Relaxed surfaces of PtCuCo2 (R-3m)

Miller indices refer to the conventional cell with roughly a = 5.2 Å, c = 93.6 Å. A slab's termination, or an adsorbate's site, needn't be the most stable one. Unless it was free, the lattice is the bulk crystal's, which may come from another functional.

A (0001) slab (30 Co, 15 Cu and 15 Pt atoms, net moment 58.6 μB), relaxed in RPBE with the first 44 atoms held:
60
Lattice="5.2853 0 0 -2.6426 4.5772 0 0 0 43.8248" pbc="T T F"
Cu 1.329 0.767 11.453
Cu 3.957 0.767 11.453
Cu 2.643 3.043 11.453
Pt 0 3.051 11.538
Pt 0 0 13.628
Co 2.643 0.09 13.655
Co 1.4 2.243 13.655
Co 3.886 2.243 13.655
Co 1.39 0.802 15.689
Co 3.895 0.802 15.689
Co 2.643 2.972 15.689
Pt 0 3.051 15.713
Pt 0 0 17.778
Co 2.643 0.086 17.791
Co 1.396 2.246 17.791
Co 3.89 2.246 17.791
Co 1.392 0.803 19.869
Co 3.894 0.803 19.869
Co 2.643 2.97 19.869
Pt 0 3.051 19.873
Pt 0 0 21.955
Co 2.643 0.083 21.954
Co 1.393 2.247 21.954
Co 3.892 2.247 21.954
Co 1.393 0.805 24.039
Co 3.892 0.805 24.039
Co 2.643 2.968 24.039
Pt 0 3.051 24.037
Pt 0 0 26.12
Co 2.643 0.081 26.123
Co 1.392 2.248 26.123
Co 3.894 2.248 26.123
Co 1.396 0.806 28.202
Co 3.89 0.806 28.202
Co 2.643 2.966 28.202
Pt 0 3.051 28.214
Pt 0 0 30.279
Co 2.643 0.079 30.304
Co 1.39 2.249 30.304
Co 3.895 2.249 30.304
Co 1.4 0.808 32.337
Co 3.886 0.808 32.337
Co 2.643 2.961 32.337
Pt 0 3.051 32.365
Cu -1.299 2.302 7.11
Cu 1.299 2.302 7.11
Cu 0 4.551 7.11
Pt 0 0 7.175
Cu 0 1.541 9.31
Pt 2.643 1.526 9.272
Cu -1.308 3.807 9.31
Cu 1.308 3.807 9.31
Pt 0 0 34.441
Cu 2.643 0.006 34.536
Cu 1.327 2.286 34.536
Cu 3.959 2.286 34.536
Cu 0 1.534 36.682
Pt 2.643 1.526 36.675
Cu -1.314 3.81 36.682
Cu 1.314 3.81 36.682

A (0001) slab with C added as an adsorbate (1 C, 30 Co, 15 Cu and 15 Pt atoms, net moment 58.4 μB), relaxed in RPBE with the first 52 atoms held:
61
Lattice="5.2853 0 0 -2.6426 4.5772 0 0 0 43.8248" pbc="T T F"
Cu 0 1.534 5.893
Pt 2.643 1.526 5.9
Cu -1.314 3.81 5.893
Cu 1.314 3.81 5.893
Cu 2.643 0.006 8.039
Cu 1.327 2.286 8.039
Cu 3.959 2.286 8.039
Pt 0 0 8.134
Co 1.4 0.808 10.237
Co 3.886 0.808 10.237
Co 2.643 2.961 10.237
Pt 0 3.051 10.21
Pt 0 0 12.295
Co 2.643 0.079 12.271
Co 1.39 2.249 12.271
Co 3.895 2.249 12.271
Co 1.396 0.806 14.373
Co 3.89 0.806 14.373
Co 2.643 2.966 14.373
Pt 0 3.051 14.36
Pt 0 0 16.455
Co 2.643 0.081 16.451
Co 1.392 2.248 16.451
Co 3.894 2.248 16.451
Co 1.393 0.805 18.536
Co 3.892 0.805 18.536
Co 2.643 2.968 18.536
Pt 0 3.051 18.537
Pt 0 0 20.619
Co 2.643 0.083 20.621
Co 1.393 2.247 20.621
Co 3.892 2.247 20.621
Co 1.392 0.803 22.705
Co 3.894 0.803 22.705
Co 2.643 2.97 22.705
Pt 0 3.051 22.702
Pt 0 0 24.796
Co 2.643 0.086 24.784
Co 1.396 2.246 24.784
Co 3.89 2.246 24.784
Co 1.39 0.802 26.886
Co 3.895 0.802 26.886
Co 2.643 2.972 26.886
Pt 0 3.051 26.861
Pt 0 0 28.947
Co 2.643 0.09 28.919
Co 1.4 2.243 28.919
Co 3.886 2.243 28.919
Pt 0 3.051 31.036
Cu 1.329 0.767 31.122
Cu 3.957 0.767 31.122
Cu 2.643 3.043 31.122
Cu 1.331 3.82 33.245
Cu 0.018 1.547 33.253
Pt 2.649 1.529 33.344
Cu -1.294 3.819 33.253
Pt 0.108 0.063 35.448
Cu -1.192 2.363 35.401
Cu 2.685 0.058 35.577
Cu 1.393 2.296 35.577
C 1.501 3.918 36.594

A (0001) slab with C added as an adsorbate (1 C, 30 Co, 15 Cu and 15 Pt atoms, net moment 58.5 μB), relaxed in RPBE with the first 52 atoms held:
61
Lattice="5.2853 0 0 -2.6426 4.5772 0 0 0 43.8248" pbc="T T F"
Cu 0 1.534 5.893
Pt 2.643 1.526 5.9
Cu -1.314 3.81 5.893
Cu 1.314 3.81 5.893
Cu 2.643 0.006 8.039
Cu 1.327 2.286 8.039
Cu 3.959 2.286 8.039
Pt 0 0 8.134
Co 1.4 0.808 10.237
Co 3.886 0.808 10.237
Co 2.643 2.961 10.237
Pt 0 3.051 10.21
Pt 0 0 12.295
Co 2.643 0.079 12.271
Co 1.39 2.249 12.271
Co 3.895 2.249 12.271
Co 1.396 0.806 14.373
Co 3.89 0.806 14.373
Co 2.643 2.966 14.373
Pt 0 3.051 14.36
Pt 0 0 16.455
Co 2.643 0.081 16.451
Co 1.392 2.248 16.451
Co 3.894 2.248 16.451
Co 1.393 0.805 18.536
Co 3.892 0.805 18.536
Co 2.643 2.968 18.536
Pt 0 3.051 18.537
Pt 0 0 20.619
Co 2.643 0.083 20.621
Co 1.393 2.247 20.621
Co 3.892 2.247 20.621
Co 1.392 0.803 22.705
Co 3.894 0.803 22.705
Co 2.643 2.97 22.705
Pt 0 3.051 22.702
Pt 0 0 24.796
Co 2.643 0.086 24.784
Co 1.396 2.246 24.784
Co 3.89 2.246 24.784
Co 1.39 0.802 26.886
Co 3.895 0.802 26.886
Co 2.643 2.972 26.886
Pt 0 3.051 26.861
Pt 0 0 28.947
Co 2.643 0.09 28.919
Co 1.4 2.243 28.919
Co 3.886 2.243 28.919
Pt 0 3.051 31.036
Cu 1.329 0.767 31.122
Cu 3.957 0.767 31.122
Cu 2.643 3.043 31.122
Cu -0.022 1.537 33.252
Pt 2.627 1.535 33.305
Cu -1.305 3.805 33.298
Cu 1.3 3.828 33.252
Cu 1.174 2.374 35.394
Pt 5.166 0.069 35.464
Cu 2.464 0.076 35.609
Cu 3.809 2.406 35.609
C 3.932 0.782 36.645

A (0001) slab with C added as an adsorbate (1 C, 30 Co, 15 Cu and 15 Pt atoms, net moment 58.4 μB), relaxed in RPBE with the first 52 atoms held:
61
Lattice="5.2853 0 0 -2.6426 4.5772 0 0 0 43.8248" pbc="T T F"
Pt 0 0 5.925
Cu -1.299 2.302 5.86
Cu 1.299 2.302 5.86
Cu 0 4.551 5.86
Pt 2.643 1.526 8.022
Cu 0 1.541 8.06
Cu -1.308 3.807 8.06
Cu 1.308 3.807 8.06
Cu 1.329 0.767 10.203
Cu 3.957 0.767 10.203
Cu 2.643 3.043 10.203
Pt 0 3.051 10.288
Pt 0 0 12.378
Co 2.643 0.09 12.405
Co 1.4 2.243 12.405
Co 3.886 2.243 12.405
Co 1.39 0.802 14.439
Co 3.895 0.802 14.439
Co 2.643 2.972 14.439
Pt 0 3.051 14.463
Pt 0 0 16.528
Co 2.643 0.086 16.541
Co 1.396 2.246 16.541
Co 3.89 2.246 16.541
Co 1.392 0.803 18.619
Co 3.894 0.803 18.619
Co 2.643 2.97 18.619
Pt 0 3.051 18.623
Pt 0 0 20.705
Co 2.643 0.083 20.704
Co 1.393 2.247 20.704
Co 3.892 2.247 20.704
Co 1.393 0.805 22.789
Co 3.892 0.805 22.789
Co 2.643 2.968 22.789
Pt 0 3.051 22.787
Pt 0 0 24.87
Co 2.643 0.081 24.873
Co 1.392 2.248 24.873
Co 3.894 2.248 24.873
Co 1.396 0.806 26.952
Co 3.89 0.806 26.952
Co 2.643 2.966 26.952
Pt 0 3.051 26.964
Pt 0 0 29.029
Co 2.643 0.079 29.054
Co 1.39 2.249 29.054
Co 3.895 2.249 29.054
Co 1.4 0.808 31.087
Co 3.886 0.808 31.087
Co 2.643 2.961 31.087
Pt 0 3.051 31.115
Pt 5.285 0 33.243
Cu 2.629 0.003 33.279
Cu 1.317 2.275 33.279
Cu 3.947 2.279 33.261
Cu 1.251 3.774 35.391
Cu 0.008 1.489 35.53
Pt 2.589 1.495 35.476
Cu -1.349 3.84 35.53
C 3.87 2.234 36.584

A (0001) slab with CH3 added as an adsorbate (1 C, 30 Co, 15 Cu, 3 H and 15 Pt atoms, net moment 58.3 μB), relaxed in RPBE with the first 52 atoms held:
64
Lattice="5.2853 0 0 -2.6426 4.5772 0 0 0 43.8248" pbc="T T F"
Pt 0 0 5.925
Cu -1.299 2.302 5.86
Cu 1.299 2.302 5.86
Cu 0 4.551 5.86
Pt 2.643 1.526 8.022
Cu 0 1.541 8.06
Cu -1.308 3.807 8.06
Cu 1.308 3.807 8.06
Cu 1.329 0.767 10.203
Cu 3.957 0.767 10.203
Cu 2.643 3.043 10.203
Pt 0 3.051 10.288
Pt 0 0 12.378
Co 2.643 0.09 12.405
Co 1.4 2.243 12.405
Co 3.886 2.243 12.405
Co 1.39 0.802 14.439
Co 3.895 0.802 14.439
Co 2.643 2.972 14.439
Pt 0 3.051 14.463
Pt 0 0 16.528
Co 2.643 0.086 16.541
Co 1.396 2.246 16.541
Co 3.89 2.246 16.541
Co 1.392 0.803 18.619
Co 3.894 0.803 18.619
Co 2.643 2.97 18.619
Pt 0 3.051 18.623
Pt 0 0 20.705
Co 2.643 0.083 20.704
Co 1.393 2.247 20.704
Co 3.892 2.247 20.704
Co 1.393 0.805 22.789
Co 3.892 0.805 22.789
Co 2.643 2.968 22.789
Pt 0 3.051 22.787
Pt 0 0 24.87
Co 2.643 0.081 24.873
Co 1.392 2.248 24.873
Co 3.894 2.248 24.873
Co 1.396 0.806 26.952
Co 3.89 0.806 26.952
Co 2.643 2.966 26.952
Pt 0 3.051 26.964
Pt 0 0 29.029
Co 2.643 0.079 29.054
Co 1.39 2.249 29.054
Co 3.895 2.249 29.054
Co 1.4 0.808 31.087
Co 3.886 0.808 31.087
Co 2.643 2.961 31.087
Pt 0 3.051 31.115
Pt 0 0 33.194
Cu 2.643 0.026 33.3
Cu 1.344 2.276 33.3
Cu 3.942 2.276 33.3
Cu 0 1.532 35.402
Cu -1.316 3.811 35.402
Cu 1.316 3.811 35.402
Pt 2.643 1.526 35.629
C 2.643 1.526 37.736
H 2.643 0.491 38.103
H 1.747 2.043 38.103
H 3.538 2.043 38.103
